Relaxed crystal structures

KZnHTe (P63mc), relaxed in r2SCAN+rVV10:
{"group": "P6_3mc", "cell": {"a": 4.326, "c": 12.115}, "sites": [["K", "2b", "1/3", "2/3", 0.214], ["Zn", "2a", 0, 0, 0.0002], ["H", "2a", 0, 0, 0.1336], ["Te", "2b", "1/3", "2/3", 0.919]]}

K2ZnH2Te (Pmmn), relaxed in r2SCAN+rVV10:
{"group": "Pmmn", "origin": 2, "cell": {"a": 4.325, "b": 10.079, "c": 6.866}, "sites": [["K", "4e", 0.25, 0.4585, 0.7409], ["Zn", "2a", 0.25, 0.25, 0.2439], ["H", "4e", 0.25, 0.3891, 0.3648], ["Te", "2b", 0.25, 0.75, 0.0006]]}

Na2ZnH2Te (Pmmn), relaxed in r2SCAN+rVV10:
{"group": "Pmmn", "origin": 2, "cell": {"a": 4.136, "b": 9.157, "c": 6.102}, "sites": [["Na", "4e", 0.25, 0.4688, 0.7376], ["Zn", "2a", 0.25, 0.25, 0.2528], ["H", "4e", 0.25, 0.404, 0.3831], ["Te", "2b", 0.25, 0.75, 0.0339]]}

KZnHTe (P21/m), relaxed in r2SCAN+rVV10:
{"group": "P2_1/m", "cell": {"a": 10.234, "b": 4.266, "c": 10.572, "beta": 109.49}, "sites": [["K", "2e", 0.2997, 0.25, 0.4177], ["K", "2e", 0.2674, 0.75, 0.8345], ["Zn", "2e", 0.1177, 0.25, 0.0814], ["Zn", "2e", 0.4883, 0.75, 0.268], ["H", "2e", 0.4372, 0.75, 0.3969], ["H", "2e", 0.6563, 0.75, 0.3029], ["Te", "2e", 0.0304, 0.75, 0.1875], ["Te", "2e", 0.3813, 0.25, 0.1144]]}

RbZnHTe (P21/m), relaxed in r2SCAN+rVV10:
{"group": "P2_1/m", "cell": {"a": 10.476, "b": 4.317, "c": 11.113, "beta": 110.13}, "sites": [["Rb", "2e", 0.2916, 0.25, 0.4182], ["Rb", "2e", 0.2687, 0.75, 0.843], ["Zn", "2e", 0.1203, 0.25, 0.0807], ["Zn", "2e", 0.4871, 0.75, 0.2678], ["H", "2e", 0.4403, 0.75, 0.3917], ["H", "2e", 0.6509, 0.75, 0.2983], ["Te", "2e", 0.031, 0.75, 0.1751], ["Te", "2e", 0.3807, 0.25, 0.1225]]}

RbZnHTe (P21/m), relaxed in r2SCAN:
{"group": "P2_1/m", "cell": {"a": 10.599, "b": 4.347, "c": 11.354, "beta": 110.72}, "sites": [["Rb", "2e", 0.2933, 0.25, 0.4159], ["Rb", "2e", 0.2724, 0.75, 0.8472], ["Zn", "2e", 0.1198, 0.25, 0.0811], ["Zn", "2e", 0.4876, 0.75, 0.2685], ["H", "2e", 0.4419, 0.75, 0.3899], ["H", "2e", 0.6495, 0.75, 0.2975], ["Te", "2e", 0.0302, 0.75, 0.1715], ["Te", "2e", 0.3795, 0.25, 0.1256]]}

NaZnHTe (P21/m), relaxed in r2SCAN+rVV10:
{"group": "P2_1/m", "cell": {"a": 9.808, "b": 4.139, "c": 9.352, "beta": 107.7}, "sites": [["Na", "2e", 0.3141, 0.25, 0.4193], ["Na", "2e", 0.2749, 0.75, 0.81], ["Zn", "2e", 0.1043, 0.25, 0.0859], ["Zn", "2e", 0.4816, 0.75, 0.2751], ["H", "2e", 0.4201, 0.75, 0.4172], ["H", "2e", 0.6567, 0.75, 0.32], ["Te", "2e", 0.023, 0.75, 0.2213], ["Te", "2e", 0.3738, 0.25, 0.0993]]}

KNaZn2H2Te2 (P21/m), relaxed in r2SCAN+rVV10:
{"group": "P2_1/m", "cell": {"a": 10.235, "b": 4.226, "c": 9.636, "beta": 111.57}, "sites": [["Na", "2e", 0.3303, 0.25, 0.4121], ["K", "2e", 0.2464, 0.75, 0.7856], ["Zn", "2e", 0.1181, 0.25, 0.0818], ["Zn", "2e", 0.4837, 0.75, 0.2751], ["H", "2e", 0.4239, 0.75, 0.4098], ["H", "2e", 0.6558, 0.75, 0.3374], ["Te", "2e", 0.0477, 0.75, 0.2139], ["Te", "2e", 0.3799, 0.25, 0.1016]]}

K4Zn4H6Te3 (Cmc21), relaxed in r2SCAN+rVV10:
{"group": "Cmc2_1", "cell": {"a": 8.08, "b": 15.728, "c": 11.871}, "sites": [["K", "4a", 0, 0.1679, 0.2146], ["K", "4a", 0, 0.6761, 0.212], ["K", "8b", 0.2567, 0.4249, 0.2147], ["Zn", "4a", 0, 1.0149, -0.0293], ["Zn", "4a", 0, 0.5126, -0.0017], ["Zn", "8b", 0.2133, 0.2662, 0.0035], ["H", "4a", 0, 1.0254, 0.1056], ["H", "4a", 0, 0.5139, 0.1343], ["H", "8b", 0.2397, 0.2612, 0.138], ["H", "4a", 0, 0.0862, 0.8744], ["H", "4a", 0, 0.2396, 0.9752], ["Te", "4a", 0, 0.6748, 0.9212], ["Te", "8b", 0.2427, 0.4176, 0.9141]]}

Rb2CdZnH2Te2 (P21/m), relaxed in r2SCAN+rVV10:
{"group": "P2_1/m", "cell": {"a": 10.765, "b": 4.414, "c": 11.012, "beta": 109.19}, "sites": [["Rb", "2e", 0.2986, 0.25, 0.4226], ["Rb", "2e", 0.2709, 0.75, 0.8412], ["Cd", "2e", 0.1199, 0.25, 0.0821], ["Zn", "2e", 0.4861, 0.75, 0.2655], ["H", "2e", 0.438, 0.75, 0.3899], ["H", "2e", 0.6447, 0.75, 0.2946], ["Te", "2e", 0.0259, 0.75, 0.1948], ["Te", "2e", 0.3883, 0.25, 0.1218]]}

Rb2CdZnH2Te2 (Pmc21), relaxed in r2SCAN+rVV10:
{"group": "Pmc2_1", "cell": {"a": 4.492, "b": 7.804, "c": 12.769}, "sites": [["Rb", "2a", 0, 0.3292, 0.22], ["Rb", "2b", 0.5, 0.8385, 0.211], ["Zn", "2a", 0, 0.0029, -0.0041], ["Cd", "2b", 0.5, 0.4993, -0.0033], ["H", "2a", 0, 0.0027, 0.1222], ["H", "2b", 0.5, 0.4989, 0.1378], ["Te", "2a", 0, 0.3198, 0.9139], ["Te", "2b", 0.5, 0.8464, 0.921]]}

Rb2CdZnH2Te2 (Pna21), relaxed in r2SCAN+rVV10:
{"group": "Pna2_1", "cell": {"a": 7.781, "b": 9.006, "c": 12.744}, "sites": [["Rb", "4a", 0.5733, 0.1291, 0.2158], ["Rb", "4a", 0.5933, 0.621, 0.215], ["Zn", "4a", 0.2479, 0.1302, -0.0036], ["Cd", "4a", 0.2508, 0.62, -0.0029], ["H", "4a", 0.2469, 0.1295, 0.1231], ["H", "4a", 0.2519, 0.6204, 0.1382], ["Te", "4a", 0.5716, 0.1358, 0.9193], ["Te", "4a", 0.5948, 0.6143, 0.9167]]}

Na2ZnH2Te (Cmc21), relaxed in r2SCAN+rVV10:
{"group": "Cmc2_1", "cell": {"a": 9.528, "b": 6.668, "c": 6.614}, "sites": [["Na", "8b", 0.2225, 0.5038, 0.362], ["Zn", "4a", 0, 0.1789, 0.1762], ["H", "8b", 0.1514, 0.2627, 0.1099], ["Te", "4a", 0, 0.2177, 0.5946]]}

Na2ZnH2Te (Imm2), relaxed in r2SCAN+rVV10:
{"group": "Imm2", "cell": {"a": 4.129, "b": 9.636, "c": 5.811}, "sites": [["Na", "4d", 0, 0.2269, 0.508], ["Zn", "2a", 0, 0, 0.0191], ["H", "4d", 0, 0.1466, 0.8844], ["Te", "2b", 0, 0.5, 0.8221]]}

Na2ZnH2Te (Pnma), relaxed in r2SCAN+rVV10:
{"group": "Pnma", "cell": {"a": 9.452, "b": 4.094, "c": 12.519}, "sites": [["Na", "4c", 0.086, 0.25, 0.3823], ["Na", "4c", 0.5139, 0.75, 0.3898], ["Zn", "4c", 0.2655, 0.25, 0.08], ["H", "4c", 0.0971, 0.25, 0.0468], ["H", "4c", 0.3797, 0.25, -0.0161], ["Te", "4c", 0.3078, 0.75, 0.2115]]}

Na2ZnH2Te (Pnma), relaxed in r2SCAN+rVV10:
{"group": "Pnma", "cell": {"a": 12.143, "b": 4.155, "c": 9.107}, "sites": [["Na", "4c", 0.0955, 0.25, 0.587], ["Na", "4c", 0.126, 0.75, -0.0148], ["Zn", "4c", 0.0846, 0.25, 0.2547], ["H", "4c", 0.0527, 0.25, 0.0829], ["H", "4c", 0.9823, 0.25, 0.3707], ["Te", "4c", 0.2138, 0.75, 0.3192]]}
